Relaxed surfaces of AlTi7Si8Pt8 (F-43m)

Miller indices refer to the conventional cell with roughly a = 11.7 Å. A slab's termination, or an adsorbate's site, needn't be the most stable one. Unless it was free, the lattice is the bulk crystal's, which may come from another functional.

A (110) slab (3 Al, 24 Pt, 24 Si and 21 Ti atoms), relaxed in r2SCAN:
72
Lattice="8.2931 0 0 0 11.7282 0 0 0 27.1566" pbc="T T F"
Ti 2.073 8.767 7.387
Ti 6.22 8.767 7.387
Pt 0 10.195 7.55
Pt 4.147 10.181 7.539
Si 2.072 11.464 7.652
Si 6.221 11.464 7.652
Ti 0 0.097 9.437
Ti 4.147 0.061 9.417
Ti 0 5.76 9.402
Si 0 8.724 9.436
Pt 2.077 1.5 9.458
Pt 6.216 1.5 9.458
Si 0 2.935 9.474
Pt 2.039 7.332 9.452
Pt 6.254 7.332 9.452
Si 4.147 8.757 9.471
Al 4.147 6.027 9.599
Si 4.147 2.768 9.701
Si 2.059 0.03 11.532
Si 6.234 0.03 11.532
Ti 2.034 2.988 11.511
Ti 6.259 2.988 11.511
Pt 4.147 4.414 11.509
Pt 0 4.475 11.532
Si 2.079 5.891 11.513
Si 6.214 5.891 11.513
Ti 2.074 8.839 11.491
Ti 6.219 8.839 11.491
Pt 0 10.294 11.498
Pt 4.147 10.3 11.508
Al 0 0.031 13.578
Ti 4.147 0.039 13.578
Pt 2.068 1.5 13.578
Pt 6.225 1.5 13.578
Si 0 2.947 13.578
Si 4.147 2.948 13.578
Ti 0 5.933 13.578
Ti 4.147 5.899 13.578
Pt 2.081 7.382 13.578
Pt 6.212 7.382 13.578
Si 4.147 8.843 13.578
Si 0 8.86 13.578
Si 2.059 0.03 15.625
Si 6.234 0.03 15.625
Ti 2.034 2.988 15.645
Ti 6.259 2.988 15.645
Pt 4.147 4.414 15.648
Pt 0 4.475 15.624
Si 2.079 5.891 15.643
Si 6.214 5.891 15.643
Pt 4.147 10.3 15.649
Ti 2.074 8.839 15.666
Ti 6.219 8.839 15.666
Pt 0 10.294 15.659
Si 4.147 2.768 17.455
Al 4.147 6.027 17.558
Ti 0 0.097 17.719
Ti 4.147 0.061 17.74
Pt 2.077 1.5 17.699
Pt 6.216 1.5 17.699
Si 0 2.935 17.682
Pt 2.039 7.332 17.705
Pt 6.254 7.332 17.705
Si 0 8.724 17.721
Si 4.147 8.757 17.685
Ti 0 5.76 17.754
Si 2.072 11.464 19.505
Si 6.221 11.464 19.505
Pt 0 10.195 19.607
Pt 4.147 10.181 19.618
Ti 2.073 8.767 19.77
Ti 6.22 8.767 19.77

A (100) slab (2 Al, 16 Pt, 16 Si and 14 Ti atoms), relaxed in r2SCAN with the first 24 atoms held:
48
Lattice="8.2931 0 0 0 8.2931 0 0 0 24.9761" pbc="T T F"
Ti 0 0 10.294
Ti 4.147 0 10.287
Si 2.082 2.082 10.294
Si 6.211 2.082 10.294
Ti 0 4.147 10.301
Al 4.147 4.147 10.294
Si 2.082 6.211 10.294
Si 6.211 6.211 10.294
Pt 0 2.074 11.761
Pt 4.147 2.07 11.762
Pt 0 6.219 11.761
Pt 4.147 6.223 11.762
Si 0 0 13.238
Si 4.147 0 13.226
Ti 2.069 2.078 13.226
Ti 6.224 2.078 13.226
Si 0 4.147 13.226
Si 4.147 4.147 13.214
Ti 2.069 6.215 13.226
Ti 6.224 6.215 13.226
Pt 2.076 0 14.69
Pt 6.217 0 14.69
Pt 2.072 4.147 14.692
Pt 6.221 4.147 14.692
Ti 2.091 2.075 7.34
Ti 6.202 2.075 7.34
Ti 2.091 6.218 7.34
Ti 6.202 6.218 7.34
Si 0 0 7.375
Si 4.147 0 7.366
Si 0 4.147 7.376
Si 4.147 4.147 7.401
Pt 2.074 0 8.855
Pt 6.219 0 8.855
Pt 2.067 4.147 8.854
Pt 6.226 4.147 8.854
Al 0 0 15.991
Ti 4.147 0 16.126
Ti 0 4.147 16.138
Ti 4.147 4.147 16.127
Si 2.072 2.062 16.202
Si 6.221 2.062 16.202
Si 2.072 6.231 16.202
Si 6.221 6.231 16.202
Pt 0 2.02 17.392
Pt 4.147 2.065 17.44
Pt 4.147 6.228 17.44
Pt 0 6.274 17.392
